Relaxed structures from a DFT study of one Mo atom on free-standing monolayer 1H-MoS2 with Nb in place of one Mo

They can include metastable forms and reference structures, such as a clean host or a free molecule. Learned potentials proposed many of the starting structures, and made any amorphous part.

A slab (Mo27NbS54, net moment 3 μB), relaxed in r2SCAN+rVV10:
82
Lattice="14.2758 8.2421 0 -14.2758 8.2421 0 0 0 17" pbc="T T F"
S -3.175 1.832 6.183
S 3.172 1.832 6.183
S -0.001 1.86 6.197
S -7.931 4.578 6.162
S -4.759 4.577 6.165
S -1.593 4.585 6.17
S 1.59 4.585 6.17
S 4.757 4.577 6.165
S 7.929 4.578 6.162
S -12.666 7.312 6.197
S -9.51 7.327 6.17
S -6.343 7.324 6.158
S -3.173 7.33 6.158
S -0.001 7.327 6.162
S 3.17 7.33 6.158
S 6.34 7.324 6.158
S 9.508 7.327 6.17
S 12.663 7.312 6.198
S -7.934 10.074 6.165
S -4.763 10.073 6.158
S -1.586 10.075 6.165
S 1.584 10.075 6.165
S 4.761 10.072 6.158
S 7.931 10.074 6.165
S -3.176 12.814 6.17
S -0.001 12.82 6.183
S 3.174 12.813 6.17
Mo -4.766 2.751 7.729
Mo -1.61 2.776 7.745
Mo 1.607 2.776 7.745
Mo 4.764 2.751 7.729
Mo -9.511 5.49 7.725
Mo -6.344 5.495 7.718
Mo -3.178 5.507 7.721
Mo -0.001 5.503 7.725
Mo 3.176 5.507 7.721
Mo 6.342 5.495 7.718
Mo 9.508 5.49 7.725
Mo -11.068 8.247 7.745
Mo -7.919 8.24 7.721
Mo -4.76 8.242 7.714
Mo -1.588 8.243 7.718
Mo 1.586 8.243 7.718
Mo 4.757 8.242 7.714
Mo 7.916 8.24 7.721
Mo 11.066 8.247 7.745
Mo -6.346 10.988 7.718
Mo -3.182 10.98 7.721
Mo -0.001 10.982 7.729
Mo 3.18 10.979 7.721
Mo 6.344 10.988 7.718
Mo -1.6 13.703 7.745
Mo 1.599 13.703 7.745
Nb -0.001 0 7.773
S -3.192 1.842 9.293
S 3.189 1.841 9.293
S -7.925 4.575 9.277
S -4.764 4.588 9.279
S -1.6 4.614 9.287
S 1.598 4.614 9.287
S 4.761 4.587 9.279
S 7.922 4.575 9.277
S -9.481 7.319 9.287
S -6.336 7.324 9.275
S -3.176 7.336 9.275
S -0.001 7.335 9.277
S 3.174 7.335 9.275
S 6.334 7.324 9.275
S 9.479 7.32 9.287
S -7.923 10.073 9.279
S -4.766 10.067 9.275
S -1.592 10.066 9.278
S 1.591 10.066 9.278
S 4.764 10.066 9.275
S 7.92 10.073 9.278
S -3.198 12.792 9.287
S -0.001 12.8 9.293
S 3.196 12.792 9.287
S -0.001 1.949 9.354
S -12.589 7.267 9.354
S 12.587 7.268 9.354
Mo 0 0.003 10.842

A slab (Mo27NbS54, net moment 3 μB), relaxed in r2SCAN+rVV10:
82
Lattice="14.2758 8.2421 0 -14.2758 8.2421 0 0 0 17" pbc="T T F"
S -3.156 1.838 6.24
S 3.165 1.837 6.183
S -0.015 1.882 6.217
S -7.925 4.579 6.167
S -4.756 4.579 6.187
S -1.589 4.575 6.233
S 1.588 4.591 6.187
S 4.753 4.583 6.168
S 7.924 4.576 6.161
S -9.513 7.326 6.165
S -6.345 7.321 6.166
S -3.175 7.324 6.176
S 0.003 7.326 6.177
S 3.174 7.33 6.167
S 6.346 7.327 6.164
S 9.512 7.322 6.176
S 12.651 7.305 6.166
S -7.937 10.071 6.162
S -4.766 10.069 6.16
S -1.589 10.07 6.166
S 1.587 10.076 6.161
S 4.765 10.073 6.16
S 7.939 10.077 6.177
S -3.181 12.811 6.166
S -0.004 12.821 6.171
S 3.18 12.815 6.159
S 1.612 15.551 6.156
Mo 4.763 2.75 7.725
Mo -9.513 5.492 7.72
Mo -6.349 5.497 7.734
Mo 3.179 5.509 7.734
Mo 6.343 5.494 7.721
Mo -11.086 8.24 7.731
Mo -7.929 8.24 7.721
Mo -4.766 8.246 7.724
Mo -1.588 8.247 7.73
Mo 4.762 8.246 7.72
Mo 7.924 8.238 7.73
Mo 1.592 8.253 7.724
Mo -6.351 10.986 7.717
Mo -3.182 10.981 7.72
Mo -0.001 10.987 7.72
Mo 3.18 10.987 7.716
Mo 6.342 10.989 7.724
Mo -4.77 13.724 7.724
Mo -1.6 13.713 7.733
Mo 1.598 13.716 7.723
Nb -0.002 16.46 7.75
Mo -1.593 2.768 7.802
Mo 1.611 2.775 7.757
Mo -3.19 5.516 7.753
Mo 0.017 5.518 7.754
Mo 11.081 8.216 7.753
Mo 9.498 10.998 7.753
S -4.777 4.591 9.303
S 1.61 4.606 9.306
S 4.767 4.582 9.283
S -9.505 7.321 9.281
S -6.35 7.333 9.283
S 3.18 7.343 9.283
S 6.338 7.323 9.28
S 9.486 7.297 9.293
S -3.185 7.359 9.292
S 0.012 7.362 9.292
S 11.021 10.026 9.349
S -11.074 10.07 9.29
S -7.928 10.071 9.277
S -4.769 10.076 9.278
S -1.589 10.079 9.279
S 1.591 10.083 9.276
S 4.757 10.074 9.277
S 7.903 10.068 9.291
S -6.355 12.811 9.277
S -3.188 12.8 9.283
S 0.003 12.811 9.278
S 3.183 12.808 9.277
S 6.338 12.82 9.282
S -1.624 15.523 9.322
S 1.635 15.527 9.309
S 0.084 1.819 9.373
S -1.589 4.685 9.352
Mo -1.599 2.752 10.844

A slab (Mo27NbS54, net moment 3 μB), relaxed in r2SCAN+rVV10:
82
Lattice="14.2758 8.2421 0 -14.2758 8.2421 0 0 0 17" pbc="T T F"
S -3.178 1.833 6.142
S 3.174 1.833 6.142
S -0.002 1.851 6.141
S -7.935 4.58 6.131
S -4.76 4.579 6.126
S -1.589 4.579 6.133
S 1.586 4.579 6.133
S 4.757 4.58 6.126
S 7.932 4.58 6.131
S -9.502 7.326 6.135
S -6.337 7.325 6.123
S -3.171 7.326 6.124
S -0.002 7.324 6.129
S 3.168 7.326 6.124
S 6.334 7.326 6.123
S 9.499 7.326 6.135
S -7.927 10.075 6.128
S -4.755 10.076 6.131
S -1.587 10.072 6.138
S 1.584 10.072 6.138
S 4.752 10.076 6.131
S 7.924 10.075 6.128
S -12.657 7.306 6.168
S 12.654 7.306 6.168
S -3.17 12.82 6.156
S -0.002 12.823 6.188
S 3.166 12.82 6.156
Nb -0.002 0.009 7.739
Mo -4.769 2.753 7.687
Mo -1.599 2.764 7.703
Mo 1.596 2.764 7.703
Mo 4.765 2.754 7.687
Mo -9.508 5.493 7.7
Mo -6.342 5.496 7.683
Mo -3.175 5.5 7.684
Mo -0.002 5.497 7.688
Mo 3.172 5.5 7.684
Mo 6.339 5.496 7.683
Mo 9.505 5.493 7.699
Mo -7.913 8.241 7.686
Mo -4.755 8.241 7.683
Mo -1.59 8.235 7.687
Mo 1.587 8.235 7.687
Mo 4.752 8.241 7.683
Mo 7.91 8.241 7.686
Mo -11.056 8.255 7.704
Mo 11.053 8.255 7.704
Mo -6.344 10.989 7.686
Mo -3.179 10.982 7.7
Mo -0.002 10.96 7.704
Mo 3.176 10.982 7.7
Mo 6.341 10.989 7.686
Mo -1.61 13.715 7.736
Mo 1.607 13.715 7.736
S -7.919 4.576 9.246
S -4.762 4.584 9.241
S -1.594 4.596 9.249
S 1.591 4.596 9.249
S 4.759 4.584 9.241
S 7.916 4.576 9.246
S -6.333 7.324 9.241
S -3.176 7.324 9.242
S -0.002 7.323 9.244
S 3.172 7.324 9.242
S 6.33 7.324 9.241
S -7.924 10.075 9.242
S -4.767 10.065 9.247
S 4.764 10.065 9.247
S 7.921 10.075 9.242
S -3.195 1.853 9.251
S -0.002 1.893 9.293
S 3.192 1.853 9.251
S -12.595 7.331 9.316
S -9.475 7.328 9.254
S 9.472 7.328 9.254
S 12.592 7.33 9.316
S -1.597 10.049 9.253
S 1.594 10.049 9.253
S -3.206 12.799 9.271
S -0.002 12.767 9.297
S 3.203 12.799 9.271
Mo -0.002 14.699 10.877

A slab (Mo27NbS54, net moment 3 μB), relaxed in r2SCAN+rVV10:
82
Lattice="14.2758 8.2421 0 -14.2758 8.2421 0 0 0 17" pbc="T T F"
S 3.175 1.833 6.142
S -7.934 4.58 6.129
S -4.761 4.579 6.138
S 1.593 4.593 6.135
S 4.761 4.583 6.128
S 7.932 4.58 6.131
S -12.673 7.316 6.141
S -9.517 7.327 6.133
S -6.347 7.324 6.124
S -3.174 7.321 6.13
S -0.001 7.324 6.131
S 3.176 7.335 6.123
S 6.348 7.329 6.13
S -7.931 10.073 6.125
S -4.765 10.066 6.123
S -1.589 10.068 6.128
S 1.586 10.074 6.125
S 4.759 10.076 6.124
S 7.929 10.075 6.138
S -3.182 12.807 6.135
S -0.001 12.817 6.142
S 3.171 12.82 6.133
S -3.172 1.831 6.187
S -0.001 1.871 6.167
S -1.589 4.575 6.155
S 9.518 7.33 6.155
S 12.654 7.307 6.167
Mo -4.785 2.762 7.703
Mo -1.595 2.777 7.735
Mo 1.621 2.783 7.703
Mo 4.767 2.751 7.687
Mo -9.516 5.493 7.688
Mo -6.35 5.5 7.687
Mo -3.177 5.503 7.7
Mo 0.003 5.505 7.699
Mo 3.18 5.512 7.685
Mo 6.345 5.496 7.686
Nb -14.269 8.237 7.738
Mo -11.085 8.243 7.703
Mo -7.927 8.241 7.684
Mo -4.763 8.238 7.682
Mo -1.588 8.241 7.686
Mo 1.589 8.245 7.682
Mo 4.759 8.247 7.682
Mo 7.921 8.241 7.7
Mo 11.073 8.234 7.735
Mo -6.346 10.985 7.682
Mo -3.184 10.973 7.685
Mo 0 10.979 7.687
Mo 3.175 10.986 7.684
Mo 6.337 10.991 7.687
Mo -4.766 13.728 7.699
Mo -1.6 13.688 7.703
Mo 1.594 13.719 7.703
S -7.935 4.58 9.244
S 4.763 4.585 9.241
S -9.5 7.323 9.249
S -6.347 7.329 9.242
S -3.177 7.337 9.246
S 0.003 7.339 9.245
S 3.176 7.339 9.241
S 6.333 7.324 9.246
S -7.926 10.072 9.24
S -4.768 10.063 9.241
S -1.59 10.066 9.241
S 1.589 10.069 9.24
S 4.755 10.073 9.242
S -6.355 12.811 9.245
S 3.183 12.807 9.249
S -3.22 1.858 9.296
S 0.05 1.912 9.315
S -4.775 4.599 9.253
S -1.59 4.617 9.27
S 1.609 4.616 9.253
S -12.637 7.295 9.292
S 9.482 7.31 9.27
S -11.076 10.081 9.25
S 7.904 10.077 9.253
S -3.194 12.782 9.253
S 0.007 12.793 9.25
S -1.632 15.484 9.315
Mo -1.547 0.893 10.877

A slab (Mo27NbS54, net moment 3 μB), relaxed in r2SCAN+rVV10:
82
Lattice="14.2758 8.2421 0 -14.2758 8.2421 0 0 0 17" pbc="T T F"
S 3.176 1.834 6.105
S 0.003 1.875 6.09
S -4.756 4.567 6.107
S -1.59 4.582 6.105
S 1.59 4.594 6.097
S 4.761 4.583 6.105
S 7.935 4.582 6.126
S -12.651 7.308 6.09
S -9.503 7.323 6.097
S -6.34 7.317 6.097
S -3.173 7.323 6.101
S -0.003 7.33 6.099
S 3.166 7.336 6.097
S 6.335 7.327 6.108
S 12.653 7.306 6.139
S -7.926 10.074 6.105
S -4.764 10.066 6.108
S -1.591 10.073 6.111
S 1.577 10.083 6.107
S 4.755 10.076 6.101
S 7.927 10.071 6.111
S 11.103 10.058 6.135
S -0.015 12.83 6.135
S 3.173 12.818 6.105
S 6.346 12.818 6.099
S 9.505 7.322 6.151
S -3.183 12.814 6.151
Nb 0.031 0.018 7.675
Mo 4.761 2.749 7.659
Mo -1.592 2.765 7.674
Mo 1.599 2.772 7.66
Mo -9.51 5.492 7.657
Mo -6.344 5.489 7.657
Mo -3.173 5.497 7.661
Mo 0.001 5.503 7.657
Mo 3.171 5.508 7.656
Mo 6.337 5.496 7.671
Mo 9.498 5.484 7.703
Mo -11.075 8.242 7.66
Mo -7.921 8.235 7.656
Mo -4.762 8.231 7.659
Mo -1.587 8.237 7.661
Mo 1.581 8.247 7.657
Mo 4.746 8.246 7.659
Mo 11.081 8.247 7.708
Mo 7.897 8.251 7.674
Mo -6.348 10.983 7.671
Mo -3.182 10.957 7.674
Mo -0.005 10.988 7.674
Mo 3.173 10.989 7.661
Mo 6.339 10.992 7.661
Mo 9.512 10.987 7.674
Mo -1.593 13.716 7.708
Mo 1.599 13.724 7.674
S 3.178 1.835 9.212
S -3.174 1.854 9.24
S 0.017 1.894 9.245
S -7.93 4.58 9.215
S -4.76 4.582 9.22
S -1.586 4.597 9.221
S 1.592 4.598 9.215
S 4.747 4.58 9.218
S 7.903 4.563 9.24
S -12.628 7.311 9.245
S -9.498 7.323 9.215
S -6.344 7.315 9.215
S -3.174 7.322 9.217
S 0.001 7.327 9.215
S 3.162 7.333 9.215
S 6.312 7.329 9.225
S -4.773 10.045 9.225
S -7.937 10.064 9.218
S -1.583 10.052 9.226
S 1.588 10.071 9.22
S 4.753 10.076 9.217
S 7.912 10.088 9.226
S 0.018 12.81 9.24
S 3.188 12.813 9.221
S 9.458 7.342 9.268
S 12.713 7.34 9.281
S -3.189 12.763 9.268
Mo 11.134 6.429 10.91

A slab (Mo27NbS54, net moment 3 μB), relaxed in r2SCAN+rVV10:
82
Lattice="14.2758 8.2421 0 -14.2758 8.2421 0 0 0 17" pbc="T T F"
S -0.003 1.808 6.022
S 3.163 1.827 6.025
S -3.162 1.874 5.957
S -4.765 4.588 5.992
S -1.584 4.583 6.001
S 1.584 4.57 6.012
S 4.753 4.576 6.017
S 7.917 4.572 6.016
S -9.526 7.33 6.012
S -6.352 7.326 6.005
S -3.18 7.327 5.998
S -0.003 7.323 6
S 3.168 7.321 6.005
S 6.339 7.332 6.014
S 9.467 7.304 5.985
S 12.641 7.299 5.985
S -7.937 10.072 6.017
S -4.757 10.067 6.014
S -1.604 10.069 5.996
S 1.59 10.064 5.991
S 4.754 10.068 5.998
S 7.917 10.062 5.996
S -3.217 12.79 5.985
S 0.041 12.81 5.957
S 3.177 12.822 6.001
S 6.34 12.821 6
S 1.563 15.579 6.021
Mo -4.765 2.75 7.536
Mo 11.041 8.267 7.486
Mo -0.002 10.984 7.536
Mo -1.597 13.672 7.487
Mo 1.584 2.749 7.579
Mo 4.753 2.745 7.576
Mo -1.598 2.755 7.56
Mo -6.348 5.492 7.556
Mo -3.177 5.498 7.552
Mo -0.003 5.497 7.561
Mo 3.165 5.497 7.568
Mo 6.339 5.497 7.573
Mo 9.501 5.486 7.567
Mo -11.104 8.241 7.578
Mo -7.933 8.236 7.568
Mo -4.763 8.234 7.564
Mo -1.591 8.238 7.555
Mo 1.582 8.242 7.556
Mo 4.749 8.243 7.564
Nb 14.203 8.201 7.628
Mo 7.922 8.252 7.569
Mo -6.346 10.985 7.573
Mo -3.169 10.979 7.569
Mo 3.172 10.985 7.552
Mo 6.338 10.988 7.555
Mo 1.586 13.724 7.559
Mo 4.758 13.734 7.561
S 3.167 1.829 9.133
S -4.76 4.571 9.106
S -1.595 4.587 9.113
S 1.579 4.585 9.127
S 4.75 4.581 9.128
S 7.917 4.572 9.127
S -9.516 7.318 9.126
S -6.348 7.315 9.12
S -3.174 7.319 9.115
S -0.004 7.328 9.113
S 3.161 7.331 9.12
S 6.331 7.335 9.122
S -7.934 10.066 9.128
S -4.759 10.059 9.123
S -1.573 10.062 9.108
S 1.578 10.078 9.106
S 4.751 10.077 9.115
S 7.927 10.092 9.108
S 11.101 10.065 9.084
S -0.009 12.824 9.084
S 3.174 12.811 9.113
S 6.343 12.818 9.113
S -0.024 1.863 9.151
S 9.51 7.301 9.187
S -3.198 12.829 9.188
S 1.601 15.533 9.151
Mo 11.887 6.865 9.544
S 13.18 7.608 11.043

A slab (Mo27NbS54, net moment 3 μB), relaxed in r2SCAN+rVV10:
82
Lattice="14.2758 8.2421 0 -14.2758 8.2421 0 0 0 17" pbc="T T F"
S 0.443 12.518 6.51
S -1.386 15.321 6.64
S -3.327 12.746 6.746
S 1.761 9.904 6.816
S -1.58 9.976 6.778
S 3.111 1.825 6.95
S 7.802 4.557 6.893
S -12.676 7.321 6.876
S -9.522 7.314 6.924
S -6.38 7.337 6.937
S -3.206 7.307 6.918
S 0.028 7.277 6.89
S 3.244 7.256 6.934
S -4.822 10.039 6.86
S -7.993 10.061 6.92
S 3.344 12.76 6.862
S -0.117 1.876 7.023
S -7.883 4.565 6.984
S -4.791 4.635 7.036
S -1.622 4.6 7.021
S 1.565 4.555 6.958
S 4.732 4.559 6.958
S 6.406 7.335 7.025
S 4.86 10.03 6.96
S 7.968 10.106 7.114
S -3.25 1.953 7.24
S 9.623 7.424 7.18
Mo -1.224 13.219 7.889
Mo 0.131 10.825 8.282
Mo -3.171 10.944 8.329
Mo 1.681 13.643 8.32
Mo -1.574 8.234 8.414
Mo 1.639 8.178 8.445
Mo 3.229 10.932 8.44
Mo 1.544 2.748 8.531
Mo 4.717 2.724 8.5
Mo 9.311 5.376 8.5
Mo -9.486 5.486 8.49
Mo 0.007 5.527 8.51
Mo 3.162 5.461 8.514
Mo 6.306 5.463 8.539
Mo 11.549 6.669 8.5
Mo -11.125 8.207 8.469
Mo 4.772 8.209 8.533
Nb 14.173 8.183 8.5
Mo -7.966 8.251 8.486
Mo -4.781 8.271 8.467
Mo -6.392 10.973 8.461
Mo -6.374 5.574 8.555
Mo -3.195 5.574 8.56
Mo 6.343 11.005 8.586
Mo -4.836 2.945 8.718
Mo -1.621 2.877 8.68
Mo 7.891 8.267 8.67
Mo 10.835 8.817 9.11
S 0.065 12.695 9.76
S -3.035 12.866 9.819
S -1.54 10.091 9.886
S -9.549 7.321 10.042
S -3.161 7.437 10.041
S 0.012 7.376 10.016
S 1.618 10.019 9.964
S -7.962 10.062 10.042
S -4.721 10.123 9.974
S 3.172 12.781 9.979
S 1.566 15.446 9.977
S 0.002 1.847 10.124
S 4.716 4.533 10.081
S -7.96 4.628 10.11
S 1.572 4.582 10.077
S -1.554 4.759 10.137
S 3.163 7.291 10.063
S 6.282 7.29 10.14
S -6.371 7.425 10.066
S -11.14 10.024 10.05
S 4.725 10.056 10.082
S -6.429 12.721 10.106
S -4.819 4.816 10.184
S 7.849 10.128 10.222
S 9.374 7.231 10.253
S 12.575 7.625 10.359
S -3.214 2.368 10.49

A slab (Mo27NbS54, net moment 3 μB), relaxed in r2SCAN+rVV10:
82
Lattice="14.2758 8.2421 0 -14.2758 8.2421 0 0 0 17" pbc="T T F"
S 9.123 7.087 6.465
S -1.289 15.447 6.545
S -6.546 12.636 6.627
S -4.768 10.024 6.7
S -1.511 10.064 6.74
S -3.114 12.814 6.679
S 4.665 4.518 6.769
S 1.571 4.563 6.84
S -6.362 7.292 6.81
S -3.14 7.331 6.797
S 0.044 7.337 6.799
S 3.188 7.324 6.823
S 6.251 7.296 6.773
S -11.169 10.023 6.85
S -8.029 9.97 6.757
S 1.69 10.064 6.829
S 0.158 12.741 6.757
S -0.071 1.909 6.929
S -4.717 4.62 6.897
S -1.596 4.567 6.934
S -9.529 7.246 6.857
S -12.617 7.287 6.858
S 4.872 10.088 6.899
S 6.391 12.749 6.922
S 3.25 12.779 6.878
S 8.093 10.103 7.014
S 11.079 9.897 7.404
Mo 11.021 7.331 7.71
Mo -4.965 13.534 8.127
Mo -3.161 10.968 8.229
Mo 6.274 5.407 8.29
Mo -4.752 8.26 8.318
Mo -1.551 8.278 8.331
Mo -9.556 10.945 8.349
Mo -6.409 10.895 8.254
Mo 0.061 10.97 8.347
Mo -1.423 13.655 8.259
Mo 1.583 2.759 8.438
Mo -6.328 5.534 8.435
Mo 3.164 5.481 8.372
Mo -3.157 5.598 8.445
Mo 0.034 5.554 8.397
Mo 7.865 8.073 8.352
Nb -14.262 8.245 8.409
Mo -11.081 8.206 8.425
Mo -7.951 8.205 8.367
Mo 1.621 8.246 8.375
Mo 4.772 8.218 8.397
Mo 3.244 10.963 8.436
Mo 1.633 13.677 8.409
Mo 6.444 10.946 8.5
Mo 4.798 13.694 8.456
Mo -1.544 2.878 8.64
Mo -4.691 3.024 8.647
Mo 10.497 8.882 9.502
S -3.196 12.802 9.707
S 9.293 6.933 9.847
S 12.527 7.325 9.834
S -4.753 10.105 9.816
S -6.421 12.677 9.813
S 4.744 4.532 9.901
S 6.305 7.205 9.917
S 3.181 7.308 9.941
S -6.333 7.405 9.928
S 0.021 7.399 9.927
S -3.15 7.464 9.922
S -7.947 10.043 9.885
S -1.6 10.117 9.853
S 1.613 10.058 9.944
S 0.023 12.774 9.938
S -7.877 4.561 10.021
S 1.609 4.613 9.963
S -1.502 4.817 10.029
S -9.49 7.306 9.98
S 4.823 10.022 10.004
S -11.089 10.057 9.961
S 3.204 12.783 9.999
S 1.611 15.519 9.985
S 0.058 1.856 10.07
S -4.762 4.865 10.095
S 8.174 9.868 10.069
S -3.039 2.54 10.535

A slab (Mo27NbS54, net moment 3 μB), relaxed in r2SCAN+rVV10:
82
Lattice="14.2758 8.2421 0 -14.2758 8.2421 0 0 0 17" pbc="T T F"
S -3.337 12.73 6.582
S -3.199 1.875 6.747
S 1.593 4.549 6.741
S -7.951 4.602 6.738
S -4.786 4.632 6.699
S -1.601 4.601 6.711
S 7.918 4.572 6.75
S -0.01 7.308 6.702
S 3.199 7.275 6.697
S 6.351 7.29 6.718
S -3.195 7.356 6.718
S 9.521 7.36 6.744
S 12.639 7.476 6.728
S 1.616 10.029 6.734
S -4.772 10.071 6.748
S -1.556 10.069 6.737
S 4.771 10.052 6.709
S 7.908 10.075 6.7
S -0.007 1.853 6.787
S 4.762 4.52 6.756
S -9.588 7.348 6.83
S -6.387 7.363 6.754
S -11.126 9.998 6.833
S -7.951 10.062 6.787
S 0.143 12.729 6.757
S 3.181 12.81 6.797
S 1.527 15.5 6.938
Mo -1.62 13.717 7.912
Mo 1.614 8.177 8.249
Mo -4.806 2.807 8.251
Mo -1.622 2.815 8.305
Mo 1.591 2.762 8.341
Mo -6.357 5.521 8.284
Mo -3.188 5.527 8.264
Mo -0.008 5.497 8.272
Mo 3.183 5.473 8.286
Mo 6.341 5.477 8.301
Mo 9.522 5.528 8.274
Mo -1.588 8.236 8.275
Mo 4.771 8.214 8.263
Mo 7.912 8.245 8.276
Mo -4.771 8.253 8.301
Mo 0.056 10.903 8.342
Mo 3.218 10.935 8.3
Mo -6.342 10.992 8.318
Mo -3.142 10.984 8.271
Mo 6.342 10.983 8.27
Mo 4.771 13.727 8.338
Mo -11.153 8.21 8.435
Mo -7.951 8.245 8.352
Mo 11.044 8.332 8.36
Mo -9.527 10.965 8.354
Nb -0.109 0.068 8.466
Mo 1.642 13.584 8.47
S -2.993 12.93 9.736
S -3.273 1.986 9.835
S -4.774 4.62 9.824
S -1.611 4.641 9.841
S 7.957 4.597 9.85
S -3.175 7.335 9.838
S 0.005 7.314 9.821
S 3.194 7.295 9.825
S 6.339 7.319 9.838
S 1.664 9.92 9.833
S -1.585 10.042 9.848
S 4.798 10.024 9.838
S -4.728 10.093 9.848
S 7.918 10.087 9.822
S 3.15 1.837 9.934
S -0.025 1.987 9.93
S -7.898 4.56 9.852
S 1.584 4.615 9.854
S 4.757 4.578 9.871
S -9.515 7.304 9.932
S -6.341 7.329 9.871
S 9.467 7.345 9.855
S -7.918 10.08 9.901
S 3.309 12.722 9.92
Mo -0.85 14.201 10.033
S 1.473 15.425 10.086
S 0.471 12.356 10.287
S 12.431 7.971 10.418

A slab (Mo27NbS54, net moment 3 μB), relaxed in r2SCAN+rVV10:
82
Lattice="14.2758 8.2421 0 -14.2758 8.2421 0 0 0 17" pbc="T T F"
S 0.001 1.929 5.891
S -3.228 12.796 5.934
S -1.619 15.521 5.915
S 1.653 15.526 5.948
S -4.76 4.564 6.002
S -1.596 4.601 5.976
S 1.603 4.61 5.978
S 4.766 4.583 5.998
S 7.923 4.582 5.993
S -9.513 7.332 6.013
S -6.347 7.315 6.004
S -3.176 7.327 5.99
S 0.008 7.335 5.99
S 3.185 7.338 6.003
S 6.358 7.332 6.008
S 9.549 7.345 6.006
S 11.098 10.029 5.995
S -11.089 10.068 5.99
S -7.929 10.066 5.998
S -4.773 10.059 5.984
S -1.576 10.068 5.985
S 1.583 10.072 6.01
S 4.766 10.074 6.016
S 7.935 10.068 6.012
S 0.035 12.789 5.976
S 3.187 12.809 6.011
S 6.346 12.817 6.016
Nb 0.001 0.041 7.414
Mo -1.594 2.757 7.516
Mo 1.598 2.773 7.518
Mo -3.172 5.497 7.546
Mo 0.002 5.502 7.537
Mo -1.586 8.24 7.545
Mo -6.344 10.988 7.547
Mo -3.179 10.979 7.524
Mo -4.753 13.738 7.537
Mo -1.595 13.681 7.464
Mo 4.764 2.749 7.552
Mo -9.516 5.495 7.573
Mo -6.339 5.487 7.565
Mo 3.179 5.505 7.552
Mo 6.35 5.496 7.557
Mo -7.925 8.24 7.565
Mo -4.759 8.239 7.552
Mo 1.59 8.241 7.56
Mo 4.769 8.243 7.568
Mo 7.949 8.24 7.564
Mo 11.174 8.208 7.557
Mo -11.104 8.254 7.559
Mo -0.014 10.982 7.559
Mo 3.174 10.986 7.572
Mo 6.352 10.986 7.572
Mo 9.529 10.971 7.558
Mo 1.596 13.717 7.556
S -0.012 1.856 9.064
S 3.163 1.854 9.097
S -7.923 4.579 9.127
S -4.742 4.566 9.113
S -1.585 4.576 9.088
S 1.585 4.583 9.095
S 4.761 4.58 9.109
S -9.517 7.337 9.12
S -6.335 7.323 9.118
S -3.17 7.323 9.104
S -0.003 7.32 9.105
S 3.178 7.325 9.118
S 6.362 7.322 9.121
S 9.569 7.316 9.102
S 11.151 10.042 9.094
S -7.926 10.079 9.112
S -4.754 10.077 9.1
S -1.607 10.063 9.099
S 1.578 10.066 9.117
S 4.764 10.07 9.128
S 7.948 10.067 9.125
S -6.336 12.823 9.103
S -3.168 12.825 9.067
S 3.178 12.814 9.125
S 0.011 12.838 9.172
S 1.565 15.538 9.179
Mo -0.824 15.107 9.524
S 12.21 7.526 11.109

A slab (Mo27NbS54, net moment 3 μB), relaxed in r2SCAN+rVV10:
82
Lattice="14.2758 8.2421 0 -14.2758 8.2421 0 0 0 17" pbc="T T F"
S 12.659 7.621 6.794
S -4.991 9.966 6.836
S 1.835 9.963 6.837
S 3.146 1.863 6.943
S -3.187 1.963 6.937
S 0.016 1.994 6.913
S -7.923 4.583 6.935
S -4.763 4.639 6.935
S 1.606 4.645 6.935
S 4.766 4.584 6.936
S -1.584 4.662 6.941
S -9.525 7.331 6.94
S -6.402 7.299 6.935
S 3.25 7.303 6.934
S 6.377 7.334 6.941
S -12.647 7.356 6.925
S -3.182 7.363 6.947
S 0.024 7.363 6.948
S 9.514 7.379 6.944
S -8.017 10.07 6.935
S 4.863 10.068 6.932
S 7.967 10.108 6.937
S 7.907 4.59 6.95
S -1.583 10.104 6.958
S -3.25 12.79 6.957
S 0.09 12.778 6.958
S 3.212 12.824 6.952
Nb 0.039 0.147 8.5
Mo -4.759 2.83 8.501
Mo 1.596 2.841 8.5
Mo 4.72 2.762 8.501
Mo -1.592 2.853 8.5
Mo -9.494 5.498 8.501
Mo -6.364 5.501 8.501
Mo 3.208 5.507 8.501
Mo 6.34 5.502 8.501
Mo -3.182 5.552 8.501
Mo 0.021 5.551 8.501
Mo 9.467 5.555 8.501
Mo -7.966 8.242 8.501
Mo -4.843 8.214 8.501
Mo -1.58 8.243 8.501
Mo 1.688 8.213 8.501
Mo 4.816 8.244 8.501
Mo -11.093 8.27 8.5
Mo 7.948 8.278 8.501
Mo 11.066 8.399 8.5
Mo -3.625 10.775 8.501
Mo 0.469 10.776 8.501
Mo -6.448 10.962 8.501
Mo 3.296 10.953 8.501
Mo 6.397 11.004 8.501
Mo -1.58 12 8.501
Mo 1.647 13.789 8.5
Mo -1.611 14.359 8.5
S -1.583 10.103 10.044
S -3.251 12.79 10.045
S 0.091 12.777 10.043
S 3.212 12.824 10.049
S 3.146 1.863 10.058
S -3.187 1.963 10.064
S 0.016 1.994 10.087
S -7.923 4.583 10.067
S -4.763 4.639 10.066
S 1.606 4.645 10.066
S 4.766 4.584 10.066
S 7.906 4.59 10.051
S -1.583 4.662 10.06
S -9.525 7.331 10.061
S -6.402 7.299 10.067
S 3.25 7.303 10.067
S 6.377 7.334 10.06
S -12.648 7.356 10.075
S -3.182 7.363 10.054
S 0.024 7.363 10.053
S 9.514 7.379 10.058
S -8.018 10.07 10.066
S 4.862 10.068 10.069
S 7.967 10.108 10.064
S 12.659 7.621 10.206
S -4.991 9.966 10.166
S 1.835 9.963 10.165
